Relaxed structures from a DFT study of these cases:
- a 2-atom Rh cluster on Rh(111)
- a single Rh adatom on Rh(111)
- a 3-atom Rh cluster on Rh(111)
- a 4-atom Rh cluster on Rh(111)
- a 5-atom Rh cluster on Rh(111)
- a 6-atom Rh cluster on Rh(111)

They can include metastable forms and reference structures, such as a clean host or a free molecule. Learned potentials proposed many of the starting structures, and made any amorphous part.

A slab (Rh69, net moment 4 μB), relaxed in RPBE with the first 32 atoms held:
69
Lattice="10.9002 0 0 5.4501 9.4399 0 0 0 25.5347" pbc="T T F"
Rh 1.362 0.787 2.035
Rh 4.088 0.787 2.035
Rh 6.812 0.787 2.035
Rh 9.538 0.787 2.035
Rh 2.725 3.147 2.035
Rh 5.45 3.147 2.035
Rh 8.175 3.147 2.035
Rh 10.9 3.147 2.035
Rh 4.088 5.506 2.035
Rh 6.812 5.506 2.035
Rh 9.538 5.506 2.035
Rh 12.262 5.506 2.035
Rh 5.45 7.866 2.035
Rh 8.175 7.866 2.035
Rh 10.9 7.866 2.035
Rh 13.625 7.866 2.035
Rh 2.725 1.573 4.259
Rh 5.45 1.573 4.259
Rh 8.175 1.573 4.259
Rh 10.9 1.573 4.259
Rh 4.088 3.933 4.259
Rh 6.812 3.933 4.259
Rh 9.538 3.933 4.259
Rh 12.262 3.933 4.259
Rh 5.45 6.293 4.259
Rh 8.175 6.293 4.259
Rh 10.9 6.293 4.259
Rh 13.625 6.293 4.259
Rh 6.812 8.653 4.259
Rh 9.538 8.653 4.259
Rh 12.262 8.653 4.259
Rh 14.988 8.653 4.259
Rh 0.006 0.001 6.449
Rh 5.444 0.001 6.449
Rh 1.366 2.364 6.449
Rh 4.085 2.364 6.449
Rh 4.088 7.069 6.45
Rh 6.812 7.074 6.445
Rh 9.538 7.074 6.445
Rh 12.262 7.069 6.45
Rh 2.725 0.009 6.47
Rh 8.175 0.001 6.462
Rh 6.808 2.365 6.454
Rh 9.543 2.365 6.454
Rh 2.725 4.712 6.452
Rh 5.444 4.714 6.464
Rh 8.175 4.717 6.452
Rh 10.906 4.714 6.463
Rh 2.725 3.148 8.618
Rh 6.821 5.511 8.65
Rh 9.53 5.511 8.65
Rh 8.175 7.845 8.642
Rh 5.44 7.851 8.642
Rh 10.91 7.851 8.642
Rh 13.625 7.872 8.634
Rh 1.351 0.72 8.678
Rh 4.099 0.72 8.678
Rh 6.815 0.78 8.684
Rh 9.535 0.78 8.684
Rh 8.175 3.145 8.658
Rh 5.498 3.166 8.682
Rh 10.852 3.166 8.682
Rh 4.093 5.536 8.693
Rh 12.257 5.536 8.693
Rh 2.725 1.613 10.758
Rh 5.33 1.643 10.752
Rh 11.021 1.644 10.752
Rh 4.03 3.924 10.752
Rh 12.321 3.925 10.752

A slab (Rh69, net moment 7.7 μB), relaxed in r2SCAN+rVV10 with the first 32 atoms held:
69
Lattice="10.7147 0 0 5.3573 9.2792 0 0 0 25.1" pbc="T T F"
Rh 1.339 0.774 2
Rh 4.019 0.774 2
Rh 6.696 0.774 2
Rh 9.376 0.774 2
Rh 2.679 3.093 2
Rh 5.357 3.093 2
Rh 8.036 3.093 2
Rh 10.715 3.093 2
Rh 4.019 5.412 2
Rh 6.696 5.412 2
Rh 9.376 5.412 2
Rh 12.054 5.412 2
Rh 5.357 7.732 2
Rh 8.036 7.732 2
Rh 10.715 7.732 2
Rh 13.393 7.732 2
Rh 2.679 1.546 4.187
Rh 5.357 1.546 4.187
Rh 8.036 1.546 4.187
Rh 10.715 1.546 4.187
Rh 4.019 3.866 4.187
Rh 6.696 3.866 4.187
Rh 9.376 3.866 4.187
Rh 12.054 3.866 4.187
Rh 5.357 6.186 4.187
Rh 8.036 6.186 4.187
Rh 10.715 6.186 4.187
Rh 13.393 6.186 4.187
Rh 6.696 8.506 4.187
Rh 9.376 8.506 4.187
Rh 12.054 8.506 4.187
Rh 14.733 8.506 4.187
Rh 8.033 0.007 6.332
Rh 4.016 2.319 6.347
Rh 6.69 2.328 6.34
Rh 9.38 2.316 6.347
Rh 2.679 4.634 6.337
Rh 8.025 4.641 6.34
Rh 10.707 4.639 6.332
Rh 4.022 6.961 6.337
Rh 6.696 6.961 6.347
Rh 12.053 6.96 6.313
Rh 2.676 0.001 6.353
Rh 5.354 0.001 6.359
Rh 10.712 0 6.36
Rh 12.052 2.322 6.36
Rh 5.35 4.644 6.362
Rh 9.372 6.961 6.359
Rh 12.031 5.406 8.423
Rh 13.387 7.756 8.424
Rh 1.335 0.775 8.517
Rh 4.006 0.786 8.521
Rh 9.374 0.786 8.524
Rh 5.368 3.08 8.513
Rh 8.037 3.092 8.502
Rh 10.703 3.088 8.524
Rh 4.051 5.393 8.542
Rh 6.713 5.41 8.513
Rh 8.019 7.736 8.521
Rh 10.686 7.749 8.542
Rh 6.69 0.787 8.56
Rh 2.681 3.07 8.557
Rh 9.36 5.411 8.559
Rh 5.378 7.742 8.557
Rh 13.188 4.832 10.553
Rh 10.946 6.125 10.577
Rh 14.463 7.039 10.554
Rh 12.222 8.336 10.577
Rh 12.712 6.579 12.34

A slab (Rh69, net moment 4.1 μB), relaxed in RPBE with the first 32 atoms held:
69
Lattice="10.9002 0 0 5.4501 9.4399 0 0 0 25.5347" pbc="T T F"
Rh 1.362 0.787 2.035
Rh 4.088 0.787 2.035
Rh 6.812 0.787 2.035
Rh 9.538 0.787 2.035
Rh 2.725 3.147 2.035
Rh 5.45 3.147 2.035
Rh 8.175 3.147 2.035
Rh 10.9 3.147 2.035
Rh 4.088 5.506 2.035
Rh 6.812 5.506 2.035
Rh 9.538 5.506 2.035
Rh 12.262 5.506 2.035
Rh 5.45 7.866 2.035
Rh 8.175 7.866 2.035
Rh 10.9 7.866 2.035
Rh 13.625 7.866 2.035
Rh 2.725 1.573 4.259
Rh 5.45 1.573 4.259
Rh 8.175 1.573 4.259
Rh 10.9 1.573 4.259
Rh 4.088 3.933 4.259
Rh 6.812 3.933 4.259
Rh 9.538 3.933 4.259
Rh 12.262 3.933 4.259
Rh 5.45 6.293 4.259
Rh 8.175 6.293 4.259
Rh 10.9 6.293 4.259
Rh 13.625 6.293 4.259
Rh 6.812 8.653 4.259
Rh 9.538 8.653 4.259
Rh 12.262 8.653 4.259
Rh 14.988 8.653 4.259
Rh 8.172 0.005 6.438
Rh 4.085 2.362 6.449
Rh 6.805 2.366 6.444
Rh 9.543 2.357 6.445
Rh 2.726 4.716 6.444
Rh 8.165 4.723 6.444
Rh 10.893 4.72 6.439
Rh 4.091 7.081 6.444
Rh 6.81 7.081 6.449
Rh 12.263 7.08 6.421
Rh 2.723 0.001 6.452
Rh 5.449 0 6.466
Rh 1.364 2.364 6.465
Rh 5.442 4.724 6.462
Rh 9.537 7.081 6.465
Rh 5.447 9.436 6.465
Rh 5.465 3.13 8.645
Rh 8.179 3.144 8.633
Rh 6.835 5.502 8.645
Rh 12.239 5.499 8.561
Rh 13.62 7.89 8.561
Rh 1.36 0.788 8.65
Rh 4.07 0.802 8.653
Rh 6.805 0.795 8.713
Rh 9.538 0.804 8.656
Rh 2.728 3.129 8.709
Rh 10.885 3.138 8.656
Rh 4.125 5.485 8.688
Rh 9.526 5.509 8.713
Rh 5.466 7.873 8.709
Rh 8.153 7.873 8.653
Rh 10.869 7.884 8.687
Rh 13.412 4.927 10.731
Rh 14.701 7.161 10.731
Rh 11.14 6.235 10.755
Rh 12.433 8.475 10.755
Rh 12.935 6.692 12.547

A slab (Rh70), relaxed in PBEsol with the first 32 atoms held:
70
Lattice="10.692 0 0 5.346 9.2596 0 0 0 25.047" pbc="T T F"
Rh 1.336 0.772 1.996
Rh 4.01 0.772 1.996
Rh 6.682 0.772 1.996
Rh 9.356 0.772 1.996
Rh 2.673 3.087 1.996
Rh 5.346 3.087 1.996
Rh 8.019 3.087 1.996
Rh 10.692 3.087 1.996
Rh 4.01 5.401 1.996
Rh 6.682 5.401 1.996
Rh 9.356 5.401 1.996
Rh 12.028 5.401 1.996
Rh 5.346 7.716 1.996
Rh 8.019 7.716 1.996
Rh 10.692 7.716 1.996
Rh 13.365 7.716 1.996
Rh 2.673 1.543 4.178
Rh 5.346 1.543 4.178
Rh 8.019 1.543 4.178
Rh 10.692 1.543 4.178
Rh 4.01 3.858 4.178
Rh 6.682 3.858 4.178
Rh 9.356 3.858 4.178
Rh 12.028 3.858 4.178
Rh 5.346 6.173 4.178
Rh 8.019 6.173 4.178
Rh 10.692 6.173 4.178
Rh 13.365 6.173 4.178
Rh 6.682 8.488 4.178
Rh 9.356 8.488 4.178
Rh 12.028 8.488 4.178
Rh 14.702 8.488 4.178
Rh 0.005 0.002 6.332
Rh 2.674 0.007 6.348
Rh 5.343 0.002 6.332
Rh 1.343 2.319 6.339
Rh 4.005 2.318 6.339
Rh 6.68 2.318 6.332
Rh 9.36 2.318 6.332
Rh 2.674 4.624 6.339
Rh 5.34 4.627 6.348
Rh 8.02 4.629 6.33
Rh 10.699 4.627 6.348
Rh 4.011 6.94 6.332
Rh 6.682 6.946 6.331
Rh 9.358 6.946 6.331
Rh 12.029 6.941 6.332
Rh 8.02 0 6.352
Rh 1.329 0.717 8.515
Rh 4.019 0.716 8.514
Rh 6.687 0.771 8.526
Rh 9.355 0.771 8.526
Rh 2.674 3.087 8.464
Rh 5.4 3.108 8.514
Rh 8.021 3.084 8.494
Rh 10.641 3.108 8.514
Rh 4.056 5.438 8.514
Rh 6.696 5.409 8.487
Rh 9.345 5.409 8.486
Rh 11.985 5.438 8.514
Rh 5.345 7.719 8.494
Rh 8.02 7.703 8.486
Rh 10.696 7.718 8.496
Rh 13.367 7.721 8.526
Rh 2.676 1.573 10.55
Rh 3.987 3.845 10.549
Rh 12.055 3.846 10.55
Rh 5.216 1.621 10.553
Rh 10.827 1.621 10.554
Rh 13.367 6.022 10.553

A slab (Rh70, net moment 1.7 μB), relaxed in PBEsol with the first 32 atoms held:
70
Lattice="10.692 0 0 5.346 9.2596 0 0 0 25.047" pbc="T T F"
Rh 1.336 0.772 1.996
Rh 4.01 0.772 1.996
Rh 6.682 0.772 1.996
Rh 9.356 0.772 1.996
Rh 2.673 3.087 1.996
Rh 5.346 3.087 1.996
Rh 8.019 3.087 1.996
Rh 10.692 3.087 1.996
Rh 4.01 5.401 1.996
Rh 6.682 5.401 1.996
Rh 9.356 5.401 1.996
Rh 12.028 5.401 1.996
Rh 5.346 7.716 1.996
Rh 8.019 7.716 1.996
Rh 10.692 7.716 1.996
Rh 13.365 7.716 1.996
Rh 2.673 1.543 4.178
Rh 5.346 1.543 4.178
Rh 8.019 1.543 4.178
Rh 10.692 1.543 4.178
Rh 4.01 3.858 4.178
Rh 6.682 3.858 4.178
Rh 9.356 3.858 4.178
Rh 12.028 3.858 4.178
Rh 5.346 6.173 4.178
Rh 8.019 6.173 4.178
Rh 10.692 6.173 4.178
Rh 13.365 6.173 4.178
Rh 6.682 8.488 4.178
Rh 9.356 8.488 4.178
Rh 12.028 8.488 4.178
Rh 14.702 8.488 4.178
Rh 0.003 -0.001 6.349
Rh 2.68 0.002 6.349
Rh 1.353 2.313 6.316
Rh 4.024 2.308 6.322
Rh 6.692 2.315 6.327
Rh 9.358 2.315 6.328
Rh 2.684 4.617 6.316
Rh 5.349 4.625 6.348
Rh 8.021 4.628 6.343
Rh 10.691 4.632 6.315
Rh 4.012 6.944 6.348
Rh 6.685 6.945 6.34
Rh 9.359 6.946 6.343
Rh 12.031 6.943 6.328
Rh 10.698 9.253 6.327
Rh 13.369 9.258 6.34
Rh 10.672 3.07 8.408
Rh 12.034 5.429 8.407
Rh 1.319 0.74 8.527
Rh 4.033 0.749 8.538
Rh 6.686 0.771 8.479
Rh 2.682 3.084 8.456
Rh 5.378 3.079 8.537
Rh 8.002 3.078 8.501
Rh 4.028 5.436 8.526
Rh 6.688 5.404 8.502
Rh 9.31 5.429 8.53
Rh 5.347 7.717 8.504
Rh 8.02 7.711 8.502
Rh 10.692 7.738 8.502
Rh 9.357 0.771 8.563
Rh 13.367 7.718 8.563
Rh 10.818 4.556 10.412
Rh 2.685 1.596 10.51
Rh 3.974 3.825 10.51
Rh 10.882 1.947 10.588
Rh 13.11 5.807 10.587
Rh 12.573 3.547 11.852

A slab (Rh70), relaxed in PBEsol with the first 32 atoms held:
70
Lattice="10.692 0 0 5.346 9.2596 0 0 0 25.047" pbc="T T F"
Rh 1.336 0.772 1.996
Rh 4.01 0.772 1.996
Rh 6.682 0.772 1.996
Rh 9.356 0.772 1.996
Rh 2.673 3.087 1.996
Rh 5.346 3.087 1.996
Rh 8.019 3.087 1.996
Rh 10.692 3.087 1.996
Rh 4.01 5.401 1.996
Rh 6.682 5.401 1.996
Rh 9.356 5.401 1.996
Rh 12.028 5.401 1.996
Rh 5.346 7.716 1.996
Rh 8.019 7.716 1.996
Rh 10.692 7.716 1.996
Rh 13.365 7.716 1.996
Rh 2.673 1.543 4.178
Rh 5.346 1.543 4.178
Rh 8.019 1.543 4.178
Rh 10.692 1.543 4.178
Rh 4.01 3.858 4.178
Rh 6.682 3.858 4.178
Rh 9.356 3.858 4.178
Rh 12.028 3.858 4.178
Rh 5.346 6.173 4.178
Rh 8.019 6.173 4.178
Rh 10.692 6.173 4.178
Rh 13.365 6.173 4.178
Rh 6.682 8.488 4.178
Rh 9.356 8.488 4.178
Rh 12.028 8.488 4.178
Rh 14.702 8.488 4.178
Rh 0.011 0.003 6.34
Rh 1.343 2.316 6.328
Rh 4.002 2.313 6.336
Rh 6.681 2.314 6.331
Rh 9.359 2.315 6.328
Rh 5.34 4.637 6.332
Rh 8.021 4.633 6.328
Rh 10.689 4.628 6.325
Rh 13.361 4.635 6.331
Rh 4.008 6.944 6.348
Rh 9.36 6.949 6.328
Rh 12.031 6.939 6.331
Rh 6.69 6.953 6.339
Rh 10.687 9.253 6.336
Rh 13.368 9.251 6.332
Rh 2.672 -0.001 6.353
Rh 12.018 5.395 8.431
Rh 4.029 0.783 8.499
Rh 6.689 0.785 8.489
Rh 9.348 0.758 8.488
Rh 10.644 3.023 8.474
Rh 2.723 3.06 8.504
Rh 5.361 3.086 8.489
Rh 8.003 3.077 8.489
Rh 4.063 5.421 8.525
Rh 6.667 5.401 8.488
Rh 9.277 5.392 8.474
Rh 5.363 7.726 8.498
Rh 10.694 7.772 8.504
Rh 13.409 7.752 8.525
Rh 1.338 0.764 8.554
Rh 8.013 7.721 8.554
Rh 10.564 4.556 10.45
Rh 12.031 2.501 10.54
Rh 13.385 4.68 10.491
Rh 9.517 6.854 10.54
Rh 12.081 6.935 10.492
Rh 11.884 5.316 12.323

A slab (Rh70, net moment 5.3 μB), relaxed in r2SCAN+rVV10 with the first 32 atoms held:
70
Lattice="10.7147 0 0 5.3573 9.2792 0 0 0 25.1" pbc="T T F"
Rh 1.339 0.774 2
Rh 4.019 0.774 2
Rh 6.696 0.774 2
Rh 9.376 0.774 2
Rh 2.679 3.093 2
Rh 5.357 3.093 2
Rh 8.036 3.093 2
Rh 10.715 3.093 2
Rh 4.019 5.412 2
Rh 6.696 5.412 2
Rh 9.376 5.412 2
Rh 12.054 5.412 2
Rh 5.357 7.732 2
Rh 8.036 7.732 2
Rh 10.715 7.732 2
Rh 13.393 7.732 2
Rh 2.679 1.546 4.187
Rh 5.357 1.546 4.187
Rh 8.036 1.546 4.187
Rh 10.715 1.546 4.187
Rh 4.019 3.866 4.187
Rh 6.696 3.866 4.187
Rh 9.376 3.866 4.187
Rh 12.054 3.866 4.187
Rh 5.357 6.186 4.187
Rh 8.036 6.186 4.187
Rh 10.715 6.186 4.187
Rh 13.393 6.186 4.187
Rh 6.696 8.506 4.187
Rh 9.376 8.506 4.187
Rh 12.054 8.506 4.187
Rh 14.733 8.506 4.187
Rh 0.005 0.001 6.344
Rh 5.352 0.002 6.345
Rh 1.345 2.323 6.34
Rh 4.013 2.323 6.34
Rh 6.693 2.323 6.345
Rh 9.379 2.323 6.344
Rh 2.679 4.633 6.34
Rh 8.036 4.637 6.349
Rh 4.019 6.954 6.344
Rh 6.695 6.96 6.349
Rh 9.377 6.96 6.349
Rh 12.053 6.954 6.344
Rh 2.679 0.011 6.363
Rh 8.036 0 6.36
Rh 5.348 4.634 6.363
Rh 10.724 4.634 6.363
Rh 1.327 0.724 8.546
Rh 4.03 0.724 8.547
Rh 6.707 0.767 8.542
Rh 9.365 0.767 8.542
Rh 2.679 3.093 8.483
Rh 5.406 3.107 8.547
Rh 8.036 3.09 8.525
Rh 10.666 3.107 8.546
Rh 4.055 5.448 8.547
Rh 6.708 5.419 8.511
Rh 9.364 5.419 8.511
Rh 12.017 5.448 8.546
Rh 5.355 7.734 8.525
Rh 8.036 7.72 8.511
Rh 10.717 7.734 8.525
Rh 13.393 7.745 8.542
Rh 2.678 1.602 10.614
Rh 5.287 1.587 10.583
Rh 10.783 1.586 10.582
Rh 3.969 3.839 10.614
Rh 12.101 3.839 10.614
Rh 13.393 6.106 10.582

A slab (Rh70, net moment 2.6 μB), relaxed in RPBE with the first 32 atoms held:
70
Lattice="10.9002 0 0 5.4501 9.4399 0 0 0 25.5347" pbc="T T F"
Rh 1.362 0.787 2.035
Rh 4.088 0.787 2.035
Rh 6.812 0.787 2.035
Rh 9.538 0.787 2.035
Rh 2.725 3.147 2.035
Rh 5.45 3.147 2.035
Rh 8.175 3.147 2.035
Rh 10.9 3.147 2.035
Rh 4.088 5.506 2.035
Rh 6.812 5.506 2.035
Rh 9.538 5.506 2.035
Rh 12.262 5.506 2.035
Rh 5.45 7.866 2.035
Rh 8.175 7.866 2.035
Rh 10.9 7.866 2.035
Rh 13.625 7.866 2.035
Rh 2.725 1.573 4.259
Rh 5.45 1.573 4.259
Rh 8.175 1.573 4.259
Rh 10.9 1.573 4.259
Rh 4.088 3.933 4.259
Rh 6.812 3.933 4.259
Rh 9.538 3.933 4.259
Rh 12.262 3.933 4.259
Rh 5.45 6.293 4.259
Rh 8.175 6.293 4.259
Rh 10.9 6.293 4.259
Rh 13.625 6.293 4.259
Rh 6.812 8.653 4.259
Rh 9.538 8.653 4.259
Rh 12.262 8.653 4.259
Rh 14.988 8.653 4.259
Rh 8.175 4.718 6.446
Rh 6.811 7.08 6.446
Rh 9.539 7.08 6.446
Rh 0.006 0.003 6.451
Rh 2.725 0.011 6.471
Rh 5.443 0.003 6.451
Rh 8.175 0 6.477
Rh 1.371 2.365 6.459
Rh 4.079 2.365 6.459
Rh 6.807 2.364 6.451
Rh 9.543 2.364 6.451
Rh 2.725 4.71 6.458
Rh 5.44 4.714 6.471
Rh 10.91 4.714 6.471
Rh 4.088 7.072 6.451
Rh 12.262 7.072 6.45
Rh 2.725 3.146 8.635
Rh 6.826 5.514 8.644
Rh 9.524 5.514 8.644
Rh 8.175 7.851 8.645
Rh 10.903 7.868 8.65
Rh 1.35 0.728 8.685
Rh 4.099 0.728 8.685
Rh 6.814 0.786 8.686
Rh 9.536 0.785 8.686
Rh 8.175 3.143 8.65
Rh 5.507 3.166 8.685
Rh 10.843 3.165 8.685
Rh 4.132 5.546 8.685
Rh 12.218 5.546 8.685
Rh 5.447 7.868 8.65
Rh 13.625 7.868 8.686
Rh 2.725 1.595 10.759
Rh 5.307 1.656 10.774
Rh 11.043 1.656 10.774
Rh 4.068 3.922 10.76
Rh 12.281 3.922 10.759
Rh 13.625 6.128 10.774

A slab (Rh70, net moment 11.3 μB), relaxed in r2SCAN+rVV10 with the first 32 atoms held:
70
Lattice="10.7147 0 0 5.3573 9.2792 0 0 0 25.1" pbc="T T F"
Rh 1.339 0.774 2
Rh 4.019 0.774 2
Rh 6.696 0.774 2
Rh 9.376 0.774 2
Rh 2.679 3.093 2
Rh 5.357 3.093 2
Rh 8.036 3.093 2
Rh 10.715 3.093 2
Rh 4.019 5.412 2
Rh 6.696 5.412 2
Rh 9.376 5.412 2
Rh 12.054 5.412 2
Rh 5.357 7.732 2
Rh 8.036 7.732 2
Rh 10.715 7.732 2
Rh 13.393 7.732 2
Rh 2.679 1.546 4.187
Rh 5.357 1.546 4.187
Rh 8.036 1.546 4.187
Rh 10.715 1.546 4.187
Rh 4.019 3.866 4.187
Rh 6.696 3.866 4.187
Rh 9.376 3.866 4.187
Rh 12.054 3.866 4.187
Rh 5.357 6.186 4.187
Rh 8.036 6.186 4.187
Rh 10.715 6.186 4.187
Rh 13.393 6.186 4.187
Rh 6.696 8.506 4.187
Rh 9.376 8.506 4.187
Rh 12.054 8.506 4.187
Rh 14.733 8.506 4.187
Rh 1.349 2.32 6.328
Rh 4.026 2.315 6.329
Rh 6.703 2.319 6.344
Rh 9.371 2.316 6.34
Rh 2.683 4.631 6.328
Rh 10.705 4.645 6.328
Rh 12.055 6.964 6.34
Rh 10.718 9.274 6.344
Rh 2.682 0.003 6.358
Rh 5.357 4.635 6.358
Rh 8.031 4.638 6.353
Rh 4.019 6.96 6.363
Rh 6.697 6.959 6.357
Rh 9.374 6.964 6.353
Rh 5.357 9.278 6.363
Rh 13.396 9.277 6.355
Rh 10.695 3.08 8.437
Rh 12.056 5.436 8.437
Rh 4.043 0.752 8.545
Rh 6.7 0.771 8.505
Rh 2.685 3.089 8.478
Rh 5.388 3.081 8.545
Rh 8.02 3.084 8.519
Rh 6.703 5.413 8.525
Rh 9.338 5.434 8.54
Rh 5.356 7.733 8.529
Rh 8.039 7.727 8.525
Rh 10.714 7.751 8.519
Rh 1.328 0.744 8.55
Rh 9.375 0.77 8.579
Rh 4.038 5.437 8.55
Rh 13.395 7.734 8.579
Rh 10.865 4.553 10.483
Rh 2.714 1.583 10.568
Rh 10.908 1.933 10.631
Rh 4.004 3.817 10.568
Rh 13.155 5.826 10.631
Rh 12.632 3.532 11.957

A slab (Rh70, net moment 4.4 μB), relaxed in RPBE with the first 32 atoms held:
70
Lattice="10.9002 0 0 5.4501 9.4399 0 0 0 25.5347" pbc="T T F"
Rh 1.362 0.787 2.035
Rh 4.088 0.787 2.035
Rh 6.812 0.787 2.035
Rh 9.538 0.787 2.035
Rh 2.725 3.147 2.035
Rh 5.45 3.147 2.035
Rh 8.175 3.147 2.035
Rh 10.9 3.147 2.035
Rh 4.088 5.506 2.035
Rh 6.812 5.506 2.035
Rh 9.538 5.506 2.035
Rh 12.262 5.506 2.035
Rh 5.45 7.866 2.035
Rh 8.175 7.866 2.035
Rh 10.9 7.866 2.035
Rh 13.625 7.866 2.035
Rh 2.725 1.573 4.259
Rh 5.45 1.573 4.259
Rh 8.175 1.573 4.259
Rh 10.9 1.573 4.259
Rh 4.088 3.933 4.259
Rh 6.812 3.933 4.259
Rh 9.538 3.933 4.259
Rh 12.262 3.933 4.259
Rh 5.45 6.293 4.259
Rh 8.175 6.293 4.259
Rh 10.9 6.293 4.259
Rh 13.625 6.293 4.259
Rh 6.812 8.653 4.259
Rh 9.538 8.653 4.259
Rh 12.262 8.653 4.259
Rh 14.988 8.653 4.259
Rh 1.377 2.36 6.435
Rh 4.098 2.354 6.441
Rh 6.819 2.36 6.445
Rh 9.538 2.358 6.446
Rh 2.732 4.707 6.435
Rh 10.899 4.72 6.438
Rh 12.264 7.08 6.445
Rh 10.903 9.434 6.446
Rh 0.003 -0.001 6.467
Rh 2.728 0.002 6.467
Rh 5.449 4.716 6.467
Rh 8.176 4.718 6.459
Rh 4.09 7.078 6.466
Rh 6.814 7.079 6.457
Rh 9.54 7.08 6.459
Rh 13.628 9.438 6.462
Rh 6.809 0.788 8.639
Rh 2.729 3.144 8.623
Rh 10.876 3.127 8.574
Rh 12.268 5.537 8.574
Rh 1.346 0.752 8.693
Rh 4.105 0.764 8.704
Rh 9.537 0.783 8.725
Rh 5.479 3.143 8.704
Rh 8.152 3.136 8.656
Rh 4.109 5.537 8.693
Rh 6.827 5.51 8.66
Rh 9.51 5.522 8.696
Rh 5.453 7.865 8.662
Rh 8.179 7.853 8.66
Rh 10.898 7.892 8.656
Rh 13.628 7.869 8.725
Rh 11.114 4.597 10.644
Rh 2.718 1.636 10.729
Rh 4.029 3.908 10.729
Rh 11.07 1.958 10.805
Rh 13.377 5.955 10.805
Rh 12.857 3.59 12.176
